Relaxed structures from a DFT study of Mg on Rh's site at the 1/2⟨110⟩ edge dislocation in Rh (Fm-3m)

They can include metastable forms and reference structures, such as a clean host or a free molecule. Learned potentials proposed many of the starting structures, and made any amorphous part.

The defect in the perfect supercell (MgRh287), relaxed in PBEsol with the first 48 atoms held:
288
Lattice="21.3903 0 0 10.6951 19.6482 0 0 0 9.2623" pbc="T T T"
Rh 5.348 6.549 0
Rh 8.021 6.549 0
Rh 10.695 6.549 0
Rh 13.369 6.549 0
Rh 9.358 2.183 0.772
Rh 17.38 8.733 0.772
Rh 20.053 8.733 0.772
Rh 22.727 8.733 0.772
Rh 20.053 15.282 0.772
Rh 8.021 4.366 1.544
Rh 10.695 4.366 1.544
Rh 18.717 10.916 1.544
Rh 21.39 10.916 1.544
Rh 9.358 0 2.316
Rh 6.685 6.549 2.316
Rh 9.358 6.549 2.316
Rh 12.032 6.549 2.316
Rh 20.053 13.099 2.316
Rh 16.043 8.733 3.087
Rh 18.717 8.733 3.087
Rh 21.39 8.733 3.087
Rh 24.064 8.733 3.087
Rh 9.358 4.366 3.859
Rh 20.053 10.916 3.859
Rh 5.348 6.549 4.631
Rh 8.021 6.549 4.631
Rh 10.695 6.549 4.631
Rh 13.369 6.549 4.631
Rh 9.358 2.183 5.403
Rh 17.38 8.733 5.403
Rh 20.053 8.733 5.403
Rh 22.727 8.733 5.403
Rh 20.053 15.282 5.403
Rh 8.021 4.366 6.175
Rh 10.695 4.366 6.175
Rh 18.717 10.916 6.175
Rh 21.39 10.916 6.175
Rh 9.358 0 6.947
Rh 6.685 6.549 6.947
Rh 9.358 6.549 6.947
Rh 12.032 6.549 6.947
Rh 20.053 13.099 6.947
Rh 16.043 8.733 7.719
Rh 18.717 8.733 7.719
Rh 21.39 8.733 7.719
Rh 24.064 8.733 7.719
Rh 9.358 4.366 8.49
Rh 20.053 10.916 8.49
Rh 0.011 0.02 0.005
Rh 2.675 0 0.001
Rh 5.349 0.002 0.002
Rh 8.022 -0.001 0
Rh 10.694 -0.001 0
Rh 13.366 0.003 0.002
Rh 16.04 0.001 0.001
Rh 18.706 0.018 0.005
Rh 16.043 6.55 0
Rh 18.717 6.551 0
Rh 21.39 6.551 0.001
Rh 24.065 6.551 0.001
Rh 8.022 13.096 0.001
Rh 10.694 13.097 0.001
Rh 13.368 13.099 0
Rh 16.043 13.099 0
Rh 18.717 13.099 0
Rh 21.389 13.099 0
Rh 24.063 13.099 0
Rh 26.738 13.099 0
Rh 1.344 2.196 0.775
Rh 4.014 2.184 0.773
Rh 6.685 2.184 0.773
Rh 12.03 2.183 0.773
Rh 14.702 2.185 0.773
Rh 17.372 2.196 0.775
Rh 20.053 2.186 0.77
Rh 6.684 8.731 0.772
Rh 9.358 8.731 0.771
Rh 12.033 8.731 0.773
Rh 14.706 8.731 0.772
Rh 25.401 8.732 0.772
Rh 9.357 15.265 0.785
Rh 12.022 15.289 0.766
Rh 14.705 15.283 0.77
Rh 17.381 15.281 0.772
Rh 22.726 15.281 0.772
Rh 25.401 15.283 0.77
Rh 28.084 15.289 0.766
Rh 2.672 4.364 1.542
Rh 5.348 4.367 1.544
Rh 13.368 4.367 1.544
Rh 16.044 4.363 1.542
Rh 18.717 4.371 1.544
Rh 21.39 4.371 1.544
Rh 8.02 10.912 1.544
Rh 10.696 10.912 1.544
Rh 13.369 10.915 1.543
Rh 16.043 10.915 1.544
Rh 24.064 10.915 1.544
Rh 26.738 10.916 1.543
Rh 13.367 17.467 1.548
Rh 16.046 17.465 1.547
Rh 18.718 17.465 1.544
Rh 21.388 17.465 1.544
Rh 24.06 17.465 1.547
Rh 26.738 17.467 1.548
Rh 10.704 17.465 1.559
Rh 29.4 17.465 1.56
Rh 1.339 0.002 2.313
Rh 4.011 0.001 2.315
Rh 6.686 0.001 2.316
Rh 12.03 0.001 2.316
Rh 14.705 0.001 2.315
Rh 17.377 0.003 2.313
Rh 4.011 6.549 2.316
Rh 14.707 6.548 2.316
Rh 20.054 6.549 2.317
Rh 17.379 6.55 2.316
Rh 22.728 6.55 2.316
Rh 9.358 13.087 2.325
Rh 12.031 13.1 2.316
Rh 14.707 13.098 2.315
Rh 17.38 13.099 2.315
Rh 22.727 13.098 2.315
Rh 25.401 13.098 2.315
Rh 28.075 13.1 2.316
Rh 30.748 19.641 2.305
Rh 2.676 2.184 3.091
Rh 5.349 2.183 3.088
Rh 8.022 2.183 3.088
Rh 10.695 2.183 3.088
Rh 13.367 2.183 3.088
Rh 16.04 2.184 3.091
Rh 18.715 2.184 3.082
Rh 21.392 2.184 3.083
Rh 5.348 8.733 3.088
Rh 8.021 8.731 3.088
Rh 10.695 8.731 3.088
Rh 13.368 8.733 3.088
Rh 10.695 15.282 3.091
Rh 13.37 15.28 3.085
Rh 16.044 15.281 3.087
Rh 18.717 15.281 3.087
Rh 21.39 15.281 3.087
Rh 24.063 15.281 3.087
Rh 26.736 15.281 3.085
Rh 29.412 15.282 3.092
Rh 4.011 4.367 3.859
Rh 6.684 4.366 3.86
Rh 12.031 4.366 3.86
Rh 14.705 4.367 3.86
Rh 17.379 4.368 3.86
Rh 20.054 4.363 3.861
Rh 22.729 4.368 3.86
Rh 6.683 10.914 3.859
Rh 9.358 10.919 3.857
Rh 12.033 10.914 3.859
Rh 14.707 10.915 3.859
Rh 17.38 10.916 3.859
Rh 22.727 10.916 3.859
Rh 25.4 10.915 3.86
Rh 12.047 17.465 3.86
Rh 14.713 17.465 3.859
Rh 17.382 17.465 3.859
Rh 20.053 17.465 3.859
Rh 22.725 17.465 3.86
Rh 25.393 17.465 3.859
Rh 28.059 17.465 3.859
Rh 30.748 17.465 3.859
Rh -0.001 0 4.627
Rh 2.675 0.001 4.633
Rh 5.349 0.001 4.632
Rh 8.022 0.001 4.631
Rh 10.694 0.001 4.632
Rh 13.367 0.001 4.632
Rh 16.041 0.002 4.634
Rh 18.717 0 4.628
Rh 16.043 6.549 4.631
Rh 24.064 6.549 4.631
Rh 18.717 6.551 4.631
Rh 21.39 6.551 4.631
Rh 8.02 13.098 4.636
Rh 10.696 13.098 4.636
Rh 13.372 13.098 4.628
Rh 16.044 13.099 4.631
Rh 18.717 13.099 4.631
Rh 21.39 13.098 4.631
Rh 24.062 13.098 4.631
Rh 26.735 13.098 4.628
Rh 1.336 2.182 5.403
Rh 4.011 2.184 5.404
Rh 6.685 2.184 5.404
Rh 12.031 2.183 5.404
Rh 14.705 2.183 5.404
Rh 17.38 2.182 5.403
Rh 20.053 2.195 5.394
Rh 6.684 8.732 5.403
Rh 9.358 8.732 5.402
Rh 12.032 8.732 5.403
Rh 14.705 8.734 5.403
Rh 25.401 8.733 5.403
Rh 9.358 15.29 5.414
Rh 12.035 15.279 5.406
Rh 14.707 15.281 5.404
Rh 17.381 15.281 5.403
Rh 22.725 15.281 5.403
Rh 25.4 15.281 5.404
Rh 28.072 15.28 5.406
Rh 2.674 4.366 6.175
Rh 5.348 4.367 6.175
Rh 13.369 4.367 6.175
Rh 16.042 4.367 6.176
Rh 18.715 4.37 6.175
Rh 21.391 4.37 6.175
Rh 8.022 10.911 6.175
Rh 10.694 10.911 6.175
Rh 13.367 10.919 6.176
Rh 16.043 10.915 6.175
Rh 24.063 10.915 6.175
Rh 26.739 10.918 6.176
Rh 10.706 17.465 6.159
Rh 13.369 17.463 6.17
Rh 16.047 17.465 6.172
Rh 18.718 17.465 6.175
Rh 21.389 17.465 6.175
Rh 24.06 17.465 6.172
Rh 26.739 17.464 6.171
Rh 29.403 17.465 6.16
Rh 4.01 -0.001 6.949
Rh 6.685 0.001 6.947
Rh 12.031 0.001 6.947
Rh 14.706 -0.001 6.948
Rh 20.054 0.017 6.934
Rh 4.011 6.55 6.946
Rh 14.706 6.551 6.947
Rh 17.379 6.551 6.946
Rh 20.053 6.551 6.947
Rh 22.728 6.551 6.947
Rh 9.358 13.096 6.949
Rh 12.04 13.086 6.944
Rh 14.71 13.097 6.946
Rh 17.381 13.098 6.946
Rh 22.726 13.098 6.946
Rh 25.397 13.098 6.946
Rh 28.067 13.085 6.944
Rh 12.022 19.642 6.953
Rh 28.084 19.642 6.953
Rh 2.673 2.183 7.719
Rh 5.348 2.183 7.719
Rh 8.022 2.183 7.719
Rh 10.694 2.183 7.719
Rh 13.368 2.183 7.719
Rh 16.043 2.183 7.719
Rh 18.718 2.185 7.718
Rh 21.39 2.186 7.718
Rh 5.347 8.732 7.718
Rh 8.021 8.731 7.718
Rh 10.695 8.731 7.718
Rh 13.369 8.732 7.718
Rh 10.706 15.264 7.714
Rh 13.371 15.281 7.718
Rh 16.045 15.279 7.717
Rh 18.717 15.283 7.719
Rh 21.389 15.283 7.719
Rh 24.062 15.28 7.717
Rh 26.737 15.282 7.718
Rh 29.4 15.262 7.713
Rh 4.012 4.367 8.49
Rh 6.684 4.366 8.49
Rh 12.032 4.366 8.491
Rh 14.705 4.367 8.49
Rh 17.38 4.37 8.489
Rh 20.053 4.366 8.49
Rh 22.728 4.371 8.489
Rh 6.684 10.911 8.492
Rh 9.358 10.916 8.491
Rh 12.032 10.912 8.492
Rh 14.707 10.915 8.491
Rh 17.38 10.916 8.49
Rh 22.727 10.916 8.491
Rh 25.4 10.915 8.491
Rh 12.055 17.464 8.489
Rh 14.72 17.465 8.49
Rh 17.373 17.465 8.491
Rh 20.053 17.465 8.491
Rh 22.733 17.465 8.491
Rh 25.387 17.465 8.491
Rh 28.051 17.466 8.492
Mg 30.749 17.465 8.491
